Relaxed crystal structures

Er2CoGa3 (P63/mmc), relaxed in r2SCAN:
{"group": "P6_3/mmc", "cell": {"a": 8.678, "c": 6.881}, "sites": [["Er", "2b", 0, 0, 0.25], ["Er", "6h", 0.4793, 0.9586, 0.25], ["Co", "4f", "1/3", "2/3", 0.5032], ["Ga", "12k", 0.1719, 0.3438, 0.5443]]}

Ga4Sb3As (I-42m), relaxed in r2SCAN:
{"group": "I-42m", "cell": {"a": 6.018, "c": 12.02}, "sites": [["Ga", "8i", 0.2372, 0.2372, 0.3794], ["Sb", "2a", 0, 0, 0], ["Sb", "4d", 0, 0.5, 0.25], ["As", "2b", 0, 0, 0.5]]}

InGaBi2 (I-42d), relaxed in r2SCAN:
{"group": "I-42d", "cell": {"a": 6.565, "c": 13.047}, "sites": [["In", "4a", 0, 0, 0], ["Ga", "4b", 0, 0, 0.5], ["Bi", "8d", 0.2717, 0.25, 0.125]]}

MgGa2SnAs4 (I-42m), relaxed in r2SCAN:
{"group": "I-42m", "cell": {"a": 5.841, "c": 11.774}, "sites": [["Mg", "2a", 0, 0, 0], ["Ga", "4d", 0, 0.5, 0.25], ["Sn", "2b", 0, 0, 0.5], ["As", "8i", 0.2473, 0.2473, 0.1332]]}

MgGa2SnAs4 (I-4), relaxed in r2SCAN:
{"group": "I-4", "cell": {"a": 5.868, "c": 11.641}, "sites": [["Ga", "2a", 0, 0, 0], ["Sn", "2b", 0, 0, 0.5], ["Ga", "2c", 0, 0.5, 0.25], ["Mg", "2d", 0, 0.5, 0.75], ["As", "8g", 0.2296, 0.2473, 0.1277]]}
